Relaxed structures from a DFT study of a neutral Sb atom on Si's site in clean Si(111)-2×2 with adatoms

They can include metastable forms and reference structures, such as a clean host or a free molecule. Learned potentials proposed many of the starting structures, and made any amorphous part.

A slab (H12SbSi122, net moment 1 μB), relaxed in r2SCAN+rVV10 with the first 36 atoms held:
135
Lattice="13.3149 0 0 6.6575 11.5311 0 0 0 27.5" pbc="T T F"
H 4.438 0 6
H 11.096 0 6
H 1.11 1.922 6
H 7.767 1.922 6
H 4.438 3.844 6
H 11.096 3.844 6
H 7.767 5.766 6
H 14.425 5.766 6
H 4.438 7.687 6
H 11.096 7.687 6
H 7.767 9.609 6
H 14.425 9.609 6
Si 4.438 0 7.49
Si 11.096 0 7.49
Si 1.11 1.922 7.49
Si 7.767 1.922 7.49
Si 4.438 3.844 7.49
Si 11.096 3.844 7.49
Si 7.767 5.766 7.49
Si 14.425 5.766 7.49
Si 4.438 7.687 7.49
Si 11.096 7.687 7.49
Si 7.767 9.609 7.49
Si 14.425 9.609 7.49
Si 0 0 8.275
Si 6.657 0 8.275
Si 3.329 1.922 8.275
Si 9.986 1.922 8.275
Si 6.658 3.844 8.275
Si 13.315 3.844 8.275
Si 3.329 5.766 8.275
Si 9.986 5.766 8.275
Si 6.657 7.687 8.275
Si 13.315 7.687 8.275
Si 9.986 9.609 8.275
Si 16.644 9.609 8.275
Si 0.004 0.008 10.621
Si 3.319 1.922 10.621
Si 9.986 1.922 10.635
Si 13.319 3.836 10.621
Si 6.662 3.851 10.621
Si 3.329 5.766 10.633
Si 9.977 5.766 10.621
Si 6.662 7.68 10.621
Si 13.319 7.696 10.621
Si 9.986 9.609 10.633
Si 16.635 9.61 10.621
Si 13.319 11.524 10.621
Si 2.218 0.001 11.424
Si 5.547 1.922 11.361
Si 12.207 1.922 11.426
Si 2.218 3.843 11.424
Si 8.876 3.845 11.426
Si 5.549 5.766 11.424
Si 12.206 5.766 11.361
Si 8.876 7.686 11.424
Si 15.533 7.689 11.424
Si 5.548 9.609 11.361
Si 12.207 9.61 11.424
Si 15.533 11.53 11.426
Si 5.547 1.922 13.691
Si 12.206 5.766 13.691
Si 5.548 9.608 13.691
Si 2.215 0.007 13.786
Si 12.213 1.922 13.789
Si 2.215 3.837 13.786
Si 8.873 3.85 13.789
Si 5.556 5.765 13.786
Si 8.873 7.68 13.786
Si 15.53 7.695 13.786
Si 12.213 9.61 13.786
Si 15.53 11.525 13.789
Si 4.454 0.028 14.527
Si 7.733 1.922 14.527
Si 4.454 3.816 14.527
Si 11.112 3.873 14.527
Si 14.393 5.766 14.527
Si 4.454 7.715 14.527
Si 11.112 7.66 14.527
Si 7.735 9.609 14.527
Si 17.77 11.502 14.527
Si 1.11 1.922 14.607
Si 7.767 5.766 14.607
Si 14.424 9.609 14.607
Si 4.477 0.069 16.882
Si 7.691 1.923 16.882
Si 4.477 3.775 16.881
Si 11.133 3.91 16.882
Si 14.345 5.767 16.881
Si 11.136 7.619 16.881
Si 4.478 7.756 16.882
Si 7.688 9.609 16.882
Si 17.791 11.466 16.882
Si 1.111 1.923 16.981
Si 7.766 5.768 16.981
Si 14.423 9.609 16.981
Si 9.986 1.922 17.29
Si 3.329 5.766 17.303
Si 9.986 9.609 17.303
Si 0.004 0.006 17.792
Si 3.324 1.922 17.795
Si 13.319 3.84 17.792
Si 6.66 3.85 17.792
Si 9.98 5.767 17.792
Si 6.659 7.684 17.795
Si 13.317 7.692 17.795
Si 16.637 9.609 17.793
Si 13.317 11.526 17.792
Si 9.984 1.925 19.587
Si 16.641 5.769 19.579
Si 9.984 9.614 19.579
Si 6.582 0.118 20.196
Si 3.476 1.924 20.197
Si 6.581 3.729 20.196
Si 13.25 3.968 20.196
Si 10.124 5.774 20.196
Si 13.239 7.561 20.197
Si 6.583 7.817 20.198
Si 16.782 9.606 20.196
Si 6.591 11.41 20.196
Si 8.933 0.1 20.664
Si 12.091 1.923 20.664
Si 8.931 3.749 20.663
Si 2.278 3.941 20.707
Si 5.434 5.771 20.707
Si 15.586 7.591 20.707
Si 8.929 7.789 20.707
Si 12.091 9.607 20.707
Si 8.935 11.438 20.707
Si 5.553 1.923 21.302
Si 12.202 5.761 21.302
Si 18.859 9.615 21.303
Si 16.642 5.767 21.985
Si 9.985 9.611 21.985
Sb 9.985 1.925 22.433

A slab (H12SbSi122, net moment 1 μB), relaxed in r2SCAN+rVV10 with the first 36 atoms held:
135
Lattice="13.3149 0 0 6.6575 11.5311 0 0 0 27.5" pbc="T T F"
H 4.438 0 6
H 11.096 0 6
H 1.11 1.922 6
H 7.767 1.922 6
H 4.438 3.844 6
H 11.096 3.844 6
H 7.767 5.766 6
H 14.425 5.766 6
H 4.438 7.687 6
H 11.096 7.687 6
H 7.767 9.609 6
H 14.425 9.609 6
Si 4.438 0 7.49
Si 11.096 0 7.49
Si 1.11 1.922 7.49
Si 7.767 1.922 7.49
Si 4.438 3.844 7.49
Si 11.096 3.844 7.49
Si 7.767 5.766 7.49
Si 14.425 5.766 7.49
Si 4.438 7.687 7.49
Si 11.096 7.687 7.49
Si 7.767 9.609 7.49
Si 14.425 9.609 7.49
Si 0 0 8.275
Si 6.657 0 8.275
Si 3.329 1.922 8.275
Si 9.986 1.922 8.275
Si 6.658 3.844 8.275
Si 13.315 3.844 8.275
Si 3.329 5.766 8.275
Si 9.986 5.766 8.275
Si 6.657 7.687 8.275
Si 13.315 7.687 8.275
Si 9.986 9.609 8.275
Si 16.644 9.609 8.275
Si 0.004 0.009 10.622
Si 3.321 1.922 10.621
Si 9.986 1.922 10.634
Si 13.317 3.836 10.62
Si 6.663 3.851 10.621
Si 3.329 5.766 10.633
Si 9.977 5.764 10.621
Si 6.66 7.683 10.622
Si 13.318 7.694 10.621
Si 9.986 9.61 10.633
Si 16.634 9.61 10.622
Si 13.32 11.525 10.62
Si 2.219 0.002 11.425
Si 8.876 0 11.427
Si 5.55 1.922 11.363
Si 12.206 1.922 11.427
Si 8.877 3.844 11.427
Si 15.531 3.842 11.421
Si 5.551 5.765 11.421
Si 12.204 5.764 11.363
Si 8.875 7.685 11.421
Si 15.533 7.689 11.425
Si 12.208 9.611 11.421
Si 18.861 9.612 11.366
Si 5.554 1.923 13.695
Si 12.202 5.761 13.695
Si 18.858 9.617 13.699
Si 2.217 0.008 13.787
Si 12.211 1.922 13.789
Si 8.875 3.847 13.791
Si 15.526 3.837 13.781
Si 5.557 5.765 13.782
Si 8.873 7.679 13.782
Si 15.529 7.693 13.787
Si 12.216 9.613 13.781
Si 15.531 11.526 13.789
Si 4.457 0.029 14.528
Si 7.739 1.921 14.54
Si 4.449 3.816 14.516
Si 11.111 3.868 14.54
Si 14.39 5.764 14.528
Si 4.455 7.713 14.52
Si 11.114 7.664 14.516
Si 7.736 9.607 14.52
Si 17.765 11.511 14.544
Si 1.109 1.922 14.606
Si 7.768 5.764 14.605
Si 14.425 9.61 14.606
Si 4.484 0.069 16.883
Si 7.698 1.916 16.895
Si 4.467 3.774 16.868
Si 11.135 3.9 16.895
Si 14.342 5.761 16.883
Si 11.142 7.628 16.868
Si 4.479 7.754 16.872
Si 7.689 9.607 16.872
Si 17.78 11.484 16.9
Si 1.108 1.919 16.979
Si 7.765 5.768 16.98
Si 14.428 9.609 16.979
Si 16.641 5.766 17.296
Si 9.987 9.612 17.296
Si 9.978 1.937 17.403
Si 3.321 1.92 17.79
Si 6.649 3.847 17.769
Si 13.319 3.833 17.805
Si 9.988 5.774 17.769
Si 6.66 7.683 17.788
Si 13.32 7.693 17.79
Si 16.643 9.604 17.783
Si 6.662 11.529 17.783
Si 13.322 11.522 17.805
Si 16.611 5.772 19.573
Si 9.997 9.641 19.573
Si 10.027 1.852 19.687
Si 6.422 3.712 20.143
Si 10.218 5.904 20.142
Si 6.606 0.117 20.208
Si 3.458 1.923 20.193
Si 13.24 3.947 20.208
Si 13.249 7.576 20.193
Si 6.586 7.812 20.189
Si 16.798 9.586 20.172
Si 6.6 11.386 20.172
Si 8.952 0.038 20.749
Si 12.135 1.875 20.749
Si 15.583 3.941 20.708
Si 5.397 5.783 20.707
Si 15.584 7.599 20.699
Si 8.937 7.827 20.707
Si 12.097 9.616 20.708
Si 8.928 11.444 20.699
Sb 8.901 3.802 21.055
Si 5.522 1.901 21.319
Si 12.236 5.777 21.319
Si 5.55 9.606 21.301
Si 16.62 5.774 21.984
Si 9.991 9.634 21.984
Si 10.165 1.611 22.253

A slab (H12SbSi122, net moment 1 μB), relaxed in r2SCAN+rVV10 with the first 36 atoms held:
135
Lattice="13.3149 0 0 6.6575 11.5311 0 0 0 27.5" pbc="T T F"
H 4.438 0 6
H 11.096 0 6
H 1.11 1.922 6
H 7.767 1.922 6
H 4.438 3.844 6
H 11.096 3.844 6
H 7.767 5.766 6
H 14.425 5.766 6
H 4.438 7.687 6
H 11.096 7.687 6
H 7.767 9.609 6
H 14.425 9.609 6
Si 4.438 0 7.49
Si 11.096 0 7.49
Si 1.11 1.922 7.49
Si 7.767 1.922 7.49
Si 4.438 3.844 7.49
Si 11.096 3.844 7.49
Si 7.767 5.766 7.49
Si 14.425 5.766 7.49
Si 4.438 7.687 7.49
Si 11.096 7.687 7.49
Si 7.767 9.609 7.49
Si 14.425 9.609 7.49
Si 0 0 8.275
Si 6.657 0 8.275
Si 3.329 1.922 8.275
Si 9.986 1.922 8.275
Si 6.658 3.844 8.275
Si 13.315 3.844 8.275
Si 3.329 5.766 8.275
Si 9.986 5.766 8.275
Si 6.657 7.687 8.275
Si 13.315 7.687 8.275
Si 9.986 9.609 8.275
Si 16.644 9.609 8.275
Si 0.004 0.007 10.621
Si 3.32 1.922 10.621
Si 9.986 1.922 10.634
Si 13.319 3.836 10.62
Si 6.662 3.853 10.62
Si 3.328 5.766 10.634
Si 9.978 5.767 10.621
Si 6.662 7.681 10.621
Si 13.319 7.695 10.621
Si 9.986 9.609 10.634
Si 16.634 9.609 10.62
Si 13.319 11.524 10.621
Si 2.218 0.001 11.425
Si 5.548 1.923 11.359
Si 12.208 1.922 11.426
Si 2.218 3.842 11.424
Si 8.876 3.846 11.424
Si 5.55 5.767 11.424
Si 12.206 5.765 11.361
Si 8.876 7.686 11.427
Si 15.533 7.689 11.425
Si 12.207 9.609 11.426
Si 18.861 9.61 11.361
Si 15.533 11.529 11.424
Si 5.547 1.921 13.688
Si 12.205 5.767 13.691
Si 5.549 9.61 13.691
Si 2.214 0.004 13.787
Si 12.213 1.922 13.789
Si 15.528 3.837 13.786
Si 8.874 3.852 13.786
Si 5.557 5.768 13.786
Si 8.874 7.684 13.79
Si 15.53 7.694 13.788
Si 12.211 9.607 13.788
Si 15.531 11.522 13.786
Si 4.455 0.029 14.524
Si 7.736 1.922 14.52
Si 4.454 3.817 14.52
Si 11.112 3.872 14.528
Si 14.392 5.766 14.528
Si 4.455 7.716 14.529
Si 11.113 7.657 14.533
Si 7.732 9.609 14.533
Si 17.769 11.503 14.528
Si 1.11 1.92 14.608
Si 7.768 5.767 14.608
Si 14.423 9.609 14.608
Si 4.467 0.05 16.873
Si 7.697 1.917 16.874
Si 4.469 3.781 16.874
Si 11.133 3.919 16.884
Si 14.342 5.769 16.883
Si 11.132 7.626 16.884
Si 4.484 7.757 16.884
Si 7.696 9.61 16.883
Si 17.798 11.461 16.883
Si 14.415 1.919 16.984
Si 7.774 5.778 16.983
Si 14.427 9.6 16.984
Si 9.993 1.921 17.301
Si 16.641 5.771 17.302
Si 9.983 9.603 17.34
Si 0.003 0 17.806
Si 3.325 1.917 17.769
Si 6.66 3.848 17.755
Si 13.316 3.842 17.794
Si 9.985 5.77 17.808
Si 6.662 7.688 17.807
Si 13.313 7.69 17.806
Si 16.641 9.609 17.795
Si 13.313 11.525 17.769
Si 9.999 1.927 19.58
Si 16.638 5.78 19.581
Si 9.983 9.607 19.612
Si 6.661 3.853 20.147
Si 3.304 1.898 20.16
Si 13.219 3.98 20.197
Si 10.138 5.811 20.208
Si 13.232 7.562 20.205
Si 6.62 7.84 20.207
Si 16.811 9.595 20.198
Si 6.588 11.398 20.205
Si 13.307 11.496 20.16
Si 8.971 0.084 20.709
Si 12.104 1.915 20.707
Si 8.983 3.774 20.71
Si 15.56 3.967 20.71
Si 5.432 5.822 20.711
Si 15.578 7.598 20.707
Si 8.955 7.823 20.768
Si 12.044 9.562 20.769
Si 8.916 11.37 20.768
Si 12.204 5.771 21.324
Si 5.554 9.61 21.324
Sb 5.547 1.918 21.428
Si 9.996 1.923 21.997
Si 16.639 5.776 21.998
Si 9.982 9.604 22.2

A slab (H12SbSi122, net moment 1 μB), relaxed in r2SCAN+rVV10 with the first 36 atoms held:
135
Lattice="13.3149 0 0 6.6575 11.5311 0 0 0 27.5" pbc="T T F"
H 4.438 0 6
H 11.096 0 6
H 1.11 1.922 6
H 7.767 1.922 6
H 4.438 3.844 6
H 11.096 3.844 6
H 7.767 5.766 6
H 14.425 5.766 6
H 4.438 7.687 6
H 11.096 7.687 6
H 7.767 9.609 6
H 14.425 9.609 6
Si 4.438 0 7.49
Si 11.096 0 7.49
Si 1.11 1.922 7.49
Si 7.767 1.922 7.49
Si 4.438 3.844 7.49
Si 11.096 3.844 7.49
Si 7.767 5.766 7.49
Si 14.425 5.766 7.49
Si 4.438 7.687 7.49
Si 11.096 7.687 7.49
Si 7.767 9.609 7.49
Si 14.425 9.609 7.49
Si 0 0 8.275
Si 6.657 0 8.275
Si 3.329 1.922 8.275
Si 9.986 1.922 8.275
Si 6.658 3.844 8.275
Si 13.315 3.844 8.275
Si 3.329 5.766 8.275
Si 9.986 5.766 8.275
Si 6.657 7.687 8.275
Si 13.315 7.687 8.275
Si 9.986 9.609 8.275
Si 16.644 9.609 8.275
Si 0.005 0.007 10.622
Si 3.314 1.922 10.619
Si 9.986 1.922 10.635
Si 13.32 3.838 10.622
Si 6.66 3.852 10.622
Si 3.329 5.766 10.635
Si 9.978 5.767 10.622
Si 6.664 7.675 10.619
Si 13.322 7.7 10.619
Si 9.986 9.609 10.635
Si 16.635 9.608 10.622
Si 13.317 11.524 10.622
Si 2.219 0 11.429
Si 5.54 1.922 11.352
Si 12.208 1.922 11.425
Si 2.218 3.843 11.429
Si 8.875 3.846 11.425
Si 5.548 5.766 11.429
Si 12.209 5.772 11.352
Si 8.876 7.687 11.429
Si 15.534 7.688 11.429
Si 5.552 9.603 11.352
Si 12.206 9.61 11.429
Si 15.533 11.529 11.425
Si 5.531 1.922 13.677
Si 12.214 5.781 13.677
Si 5.556 9.594 13.677
Si 2.216 0.005 13.794
Si 12.215 1.922 13.787
Si 2.216 3.839 13.794
Si 8.872 3.853 13.787
Si 5.554 5.765 13.794
Si 8.874 7.682 13.794
Si 15.531 7.693 13.794
Si 12.212 9.61 13.794
Si 15.529 11.523 13.787
Si 4.455 0.028 14.538
Si 7.713 1.922 14.504
Si 4.455 3.816 14.538
Si 11.123 3.891 14.504
Si 14.392 5.765 14.538
Si 4.454 7.716 14.538
Si 11.112 7.659 14.538
Si 7.734 9.61 14.538
Si 17.78 11.484 14.505
Si 1.11 1.922 14.612
Si 7.767 5.766 14.612
Si 14.424 9.608 14.612
Si 4.485 0.07 16.897
Si 7.658 1.922 16.851
Si 4.485 3.774 16.896
Si 11.15 3.938 16.852
Si 14.34 5.76 16.897
Si 11.132 7.612 16.896
Si 17.79 7.763 16.897
Si 7.683 9.616 16.897
Si 17.807 11.437 16.852
Si 1.113 1.922 16.988
Si 9.986 1.922 17.035
Si 7.765 5.769 16.988
Si 14.422 9.606 16.988
Si 3.329 5.766 17.314
Si 9.986 9.609 17.314
Si 13.318 0.016 17.819
Si 3.325 1.922 17.808
Si 13.318 3.828 17.818
Si 6.67 3.855 17.818
Si 9.971 5.761 17.818
Si 6.659 7.685 17.808
Si 13.316 7.69 17.808
Si 16.628 9.615 17.819
Si 13.327 11.521 17.818
Sb 9.985 1.924 19.523
Si 16.642 5.768 19.59
Si 9.984 9.612 19.59
Si 6.587 0.117 20.228
Si 3.475 1.924 20.21
Si 6.586 3.728 20.228
Si 13.249 3.963 20.228
Si 10.122 5.77 20.228
Si 13.24 7.562 20.21
Si 6.584 7.815 20.21
Si 16.78 9.609 20.228
Si 6.59 11.413 20.228
Si 2.278 3.942 20.72
Si 5.433 5.769 20.72
Si 15.588 7.589 20.72
Si 8.931 7.789 20.72
Si 12.09 9.607 20.72
Si 8.935 11.436 20.72
Si 8.902 0.046 20.913
Si 12.153 1.923 20.913
Si 8.901 3.801 20.913
Si 5.546 1.922 21.326
Si 12.206 5.767 21.326
Si 5.549 9.608 21.326
Si 16.643 5.767 21.997
Si 9.986 9.61 21.997
Si 9.985 1.923 22.304

A slab (H12SbSi122, net moment 1 μB), relaxed in r2SCAN+rVV10 with the first 36 atoms held:
135
Lattice="13.3149 0 0 6.6575 11.5311 0 0 0 27.5" pbc="T T F"
H 4.438 0 6
H 11.096 0 6
H 1.11 1.922 6
H 7.767 1.922 6
H 4.438 3.844 6
H 11.096 3.844 6
H 7.767 5.766 6
H 14.425 5.766 6
H 4.438 7.687 6
H 11.096 7.687 6
H 7.767 9.609 6
H 14.425 9.609 6
Si 4.438 0 7.49
Si 11.096 0 7.49
Si 1.11 1.922 7.49
Si 7.767 1.922 7.49
Si 4.438 3.844 7.49
Si 11.096 3.844 7.49
Si 7.767 5.766 7.49
Si 14.425 5.766 7.49
Si 4.438 7.687 7.49
Si 11.096 7.687 7.49
Si 7.767 9.609 7.49
Si 14.425 9.609 7.49
Si 0 0 8.275
Si 6.657 0 8.275
Si 3.329 1.922 8.275
Si 9.986 1.922 8.275
Si 6.658 3.844 8.275
Si 13.315 3.844 8.275
Si 3.329 5.766 8.275
Si 9.986 5.766 8.275
Si 6.657 7.687 8.275
Si 13.315 7.687 8.275
Si 9.986 9.609 8.275
Si 16.644 9.609 8.275
Si 0.004 0.008 10.622
Si 3.318 1.922 10.62
Si 9.987 1.922 10.634
Si 13.316 3.836 10.62
Si 6.662 3.851 10.622
Si 9.978 5.766 10.621
Si 16.643 5.767 10.635
Si 6.662 7.681 10.62
Si 13.32 7.696 10.621
Si 9.987 9.611 10.634
Si 16.636 9.608 10.62
Si 13.319 11.524 10.621
Si 2.218 0.001 11.426
Si 5.546 1.922 11.36
Si 12.207 1.922 11.429
Si 8.877 3.845 11.426
Si 15.53 3.842 11.421
Si 5.55 5.766 11.425
Si 12.206 5.767 11.362
Si 8.876 7.687 11.421
Si 15.533 7.69 11.427
Si 5.548 9.608 11.362
Si 12.207 9.61 11.426
Si 15.535 11.528 11.422
Si 5.547 1.921 13.69
Si 12.204 5.765 13.691
Si 5.547 9.611 13.692
Si 2.215 0.007 13.789
Si 12.212 1.922 13.792
Si 8.877 3.849 13.789
Si 15.522 3.837 13.781
Si 5.555 5.769 13.788
Si 8.875 7.686 13.781
Si 15.529 7.696 13.791
Si 12.214 9.609 13.789
Si 15.536 11.52 13.781
Si 4.454 0.027 14.528
Si 7.737 1.915 14.515
Si 4.446 3.818 14.513
Si 11.116 3.875 14.536
Si 14.392 5.766 14.529
Si 11.112 7.659 14.528
Si 17.769 7.717 14.532
Si 7.734 9.609 14.529
Si 17.771 11.501 14.534
Si 1.109 1.922 14.612
Si 7.771 5.77 14.598
Si 14.424 9.612 14.612
Si 4.481 0.064 16.884
Si 7.715 1.892 16.861
Si 4.448 3.777 16.867
Si 11.135 3.904 16.885
Si 14.339 5.762 16.885
Si 11.131 7.616 16.884
Si 17.788 7.765 16.889
Si 7.686 9.614 16.884
Si 17.789 11.471 16.883
Si 14.421 1.922 16.989
Si 7.786 5.793 16.974
Si 14.426 9.612 16.989
Si 9.995 1.924 17.347
Si 16.637 5.776 17.31
Si 9.985 9.607 17.307
Si 6.665 3.846 17.653
Si 13.315 0.004 17.804
Si 3.323 1.913 17.795
Si 13.317 3.838 17.808
Si 9.991 5.759 17.812
Si 6.654 7.689 17.802
Si 13.314 7.693 17.79
Si 16.637 9.617 17.808
Si 13.314 11.526 17.809
Si 10.019 1.9 19.62
Si 16.609 5.789 19.593
Si 9.975 9.594 19.585
Si 6.614 0.081 20.214
Si 3.44 1.897 20.201
Si 13.228 3.943 20.209
Si 10.16 5.777 20.213
Si 13.231 7.556 20.19
Si 6.595 7.87 20.205
Si 16.777 9.639 20.207
Si 19.884 11.42 20.202
Sb 6.615 3.711 20.275
Si 15.575 3.938 20.707
Si 15.562 7.629 20.7
Si 8.938 7.777 20.735
Si 12.089 9.59 20.706
Si 8.904 11.414 20.706
Si 8.962 0.133 20.772
Si 12.081 1.906 20.763
Si 5.339 5.919 20.794
Si 9.159 3.702 20.858
Si 12.23 5.764 21.325
Si 18.85 9.637 21.328
Si 5.443 1.729 21.445
Si 16.545 5.801 22.019
Si 9.991 9.617 21.995
Si 10.07 1.854 22.239

A slab (H12SbSi122, net moment 1 μB), relaxed in r2SCAN+rVV10 with the first 36 atoms held:
135
Lattice="13.3149 0 0 6.6575 11.5311 0 0 0 27.5" pbc="T T F"
H 4.438 0 6
H 11.096 0 6
H 1.11 1.922 6
H 7.767 1.922 6
H 4.438 3.844 6
H 11.096 3.844 6
H 7.767 5.766 6
H 14.425 5.766 6
H 4.438 7.687 6
H 11.096 7.687 6
H 7.767 9.609 6
H 14.425 9.609 6
Si 4.438 0 7.49
Si 11.096 0 7.49
Si 1.11 1.922 7.49
Si 7.767 1.922 7.49
Si 4.438 3.844 7.49
Si 11.096 3.844 7.49
Si 7.767 5.766 7.49
Si 14.425 5.766 7.49
Si 4.438 7.687 7.49
Si 11.096 7.687 7.49
Si 7.767 9.609 7.49
Si 14.425 9.609 7.49
Si 0 0 8.275
Si 6.657 0 8.275
Si 3.329 1.922 8.275
Si 9.986 1.922 8.275
Si 6.658 3.844 8.275
Si 13.315 3.844 8.275
Si 3.329 5.766 8.275
Si 9.986 5.766 8.275
Si 6.657 7.687 8.275
Si 13.315 7.687 8.275
Si 9.986 9.609 8.275
Si 16.644 9.609 8.275
Si 0.004 0.008 10.622
Si 3.312 1.922 10.617
Si 9.986 1.922 10.636
Si 13.319 3.837 10.622
Si 6.661 3.852 10.622
Si 3.329 5.766 10.635
Si 9.977 5.766 10.622
Si 6.665 7.673 10.617
Si 13.323 7.702 10.617
Si 9.986 9.609 10.635
Si 16.635 9.609 10.622
Si 13.319 11.524 10.622
Si 5.538 1.922 11.347
Si 12.21 5.774 11.347
Si 5.553 9.601 11.347
Si 2.218 0 11.428
Si 8.876 0 11.431
Si 12.206 1.922 11.431
Si 8.876 3.844 11.431
Si 15.532 3.844 11.429
Si 5.549 5.765 11.429
Si 8.877 7.686 11.429
Si 15.535 7.689 11.428
Si 12.206 9.611 11.429
Si 5.525 1.922 13.671
Si 12.217 5.785 13.671
Si 5.559 9.59 13.671
Si 2.215 0.004 13.792
Si 12.219 1.922 13.797
Si 15.53 3.84 13.792
Si 8.87 3.855 13.797
Si 5.554 5.764 13.792
Si 8.875 7.682 13.792
Si 15.532 7.693 13.792
Si 12.211 9.611 13.792
Si 15.527 11.52 13.797
Si 4.453 0.028 14.537
Si 7.706 1.922 14.503
Si 4.453 3.816 14.537
Si 11.126 3.897 14.503
Si 14.393 5.767 14.537
Si 4.455 7.714 14.537
Si 11.113 7.661 14.537
Si 7.736 9.608 14.537
Si 17.784 11.478 14.503
Si 1.115 1.922 14.615
Si 7.765 5.77 14.615
Si 14.422 9.605 14.615
Si 7.487 1.922 16.841
Si 11.235 4.087 16.841
Si 17.893 11.289 16.841
Si 4.463 0.068 16.896
Si 4.463 3.777 16.895
Si 14.353 5.778 16.895
Si 11.142 7.633 16.895
Si 4.484 7.743 16.896
Si 7.696 9.597 16.896
Si 14.422 1.922 16.988
Si 7.768 5.764 16.988
Si 14.425 9.611 16.988
Sb 9.986 1.922 17.264
Si 3.328 5.766 17.321
Si 9.986 9.609 17.321
Si 3.317 1.922 17.817
Si 6.629 3.879 17.84
Si 13.359 3.851 17.84
Si 9.97 5.808 17.84
Si 6.663 7.677 17.816
Si 13.32 7.698 17.816
Si 16.628 9.568 17.84
Si 6.701 11.524 17.84
Si 13.287 11.497 17.84
Si 16.643 5.769 19.596
Si 9.984 9.612 19.596
Si 9.985 1.924 19.738
Si 6.605 0.128 20.242
Si 3.472 1.924 20.218
Si 6.604 3.717 20.242
Si 13.23 3.953 20.242
Si 10.123 5.749 20.242
Si 13.242 7.565 20.218
Si 6.586 7.811 20.218
Si 16.78 9.63 20.243
Si 19.886 11.423 20.243
Si 15.583 3.941 20.725
Si 5.439 5.761 20.725
Si 15.592 7.599 20.725
Si 8.935 7.779 20.725
Si 12.097 9.616 20.725
Si 8.924 11.437 20.725
Si 8.946 0.122 20.813
Si 12.065 1.923 20.813
Si 8.945 3.725 20.813
Si 5.543 1.922 21.332
Si 12.208 5.77 21.332
Si 5.55 9.605 21.332
Si 16.643 5.767 21.998
Si 9.986 9.61 21.998
Si 9.985 1.924 22.267

A slab (H12SbSi122, net moment 1 μB), relaxed in r2SCAN+rVV10 with the first 36 atoms held:
135
Lattice="13.3149 0 0 6.6575 11.5311 0 0 0 27.5" pbc="T T F"
H 4.438 0 6
H 11.096 0 6
H 1.11 1.922 6
H 7.767 1.922 6
H 4.438 3.844 6
H 11.096 3.844 6
H 7.767 5.766 6
H 14.425 5.766 6
H 4.438 7.687 6
H 11.096 7.687 6
H 7.767 9.609 6
H 14.425 9.609 6
Si 4.438 0 7.49
Si 11.096 0 7.49
Si 1.11 1.922 7.49
Si 7.767 1.922 7.49
Si 4.438 3.844 7.49
Si 11.096 3.844 7.49
Si 7.767 5.766 7.49
Si 14.425 5.766 7.49
Si 4.438 7.687 7.49
Si 11.096 7.687 7.49
Si 7.767 9.609 7.49
Si 14.425 9.609 7.49
Si 0 0 8.275
Si 6.657 0 8.275
Si 3.329 1.922 8.275
Si 9.986 1.922 8.275
Si 6.658 3.844 8.275
Si 13.315 3.844 8.275
Si 3.329 5.766 8.275
Si 9.986 5.766 8.275
Si 6.657 7.687 8.275
Si 13.315 7.687 8.275
Si 9.986 9.609 8.275
Si 16.644 9.609 8.275
Si 0.004 0.008 10.622
Si 3.318 1.922 10.621
Si 9.988 1.921 10.634
Si 13.314 3.836 10.62
Si 6.662 3.852 10.622
Si 9.979 5.767 10.621
Si 16.642 5.767 10.634
Si 6.661 7.682 10.621
Si 13.319 7.695 10.622
Si 9.989 9.614 10.632
Si 16.637 9.605 10.62
Si 13.32 11.523 10.621
Si 2.218 0.002 11.427
Si 5.547 1.921 11.36
Si 12.207 1.921 11.43
Si 8.877 3.845 11.425
Si 15.528 3.843 11.419
Si 5.549 5.767 11.425
Si 12.205 5.766 11.365
Si 8.879 7.691 11.415
Si 15.532 7.689 11.429
Si 5.548 9.61 11.364
Si 12.208 9.61 11.427
Si 15.536 11.525 11.419
Si 5.543 1.914 13.69
Si 12.207 5.765 13.696
Si 18.862 9.611 13.695
Si 2.214 0.008 13.79
Si 12.213 1.92 13.794
Si 8.884 3.849 13.788
Si 15.515 3.838 13.779
Si 5.549 5.775 13.788
Si 8.881 7.695 13.773
Si 15.528 7.693 13.793
Si 12.215 9.609 13.79
Si 15.539 11.512 13.778
Si 4.452 0.024 14.535
Si 7.739 1.913 14.498
Si 4.444 3.816 14.499
Si 11.119 3.871 14.54
Si 14.39 5.767 14.541
Si 11.114 7.659 14.533
Si 17.766 7.722 14.538
Si 7.733 9.611 14.533
Si 17.771 11.502 14.541
Si 1.11 1.92 14.617
Si 7.774 5.777 14.572
Si 14.424 9.608 14.616
Si 7.771 1.778 16.835
Si 4.312 3.775 16.836
Si 4.479 0.069 16.89
Si 11.138 3.91 16.892
Si 14.326 5.767 16.896
Si 7.856 5.919 16.929
Si 11.15 7.631 16.889
Si 17.79 7.758 16.89
Si 7.691 9.628 16.888
Si 17.803 11.447 16.895
Si 14.407 1.918 16.994
Si 14.431 9.592 16.993
Si 9.988 9.611 17.318
Si 10.033 1.907 17.356
Si 16.608 5.8 17.356
Si 0.003 0.003 17.812
Si 3.295 1.894 17.829
Si 13.316 3.837 17.821
Si 10.02 5.779 17.824
Si 6.653 7.723 17.822
Si 13.317 7.692 17.812
Si 16.638 9.607 17.822
Si 13.309 11.487 17.827
Sb 6.665 3.855 17.881
Si 9.95 1.911 19.632
Si 3.341 5.729 19.632
Si 9.98 9.598 19.592
Si 6.604 0.106 20.234
Si 3.452 1.927 20.235
Si 13.24 3.948 20.22
Si 10.119 5.751 20.229
Si 13.25 7.549 20.209
Si 6.582 7.793 20.227
Si 16.776 9.598 20.221
Si 19.886 11.405 20.209
Si 6.582 3.711 20.517
Si 12.077 1.913 20.732
Si 15.594 7.573 20.732
Si 8.929 7.774 20.726
Si 12.094 9.593 20.718
Si 8.92 11.426 20.719
Si 8.945 0.09 20.763
Si 8.962 3.72 20.812
Si 15.581 3.945 20.76
Si 5.4 5.776 20.813
Si 12.206 5.755 21.319
Si 5.542 9.601 21.32
Si 5.503 1.838 21.389
Si 9.985 9.606 21.997
Si 10.03 1.89 22.116
Si 16.594 5.785 22.111
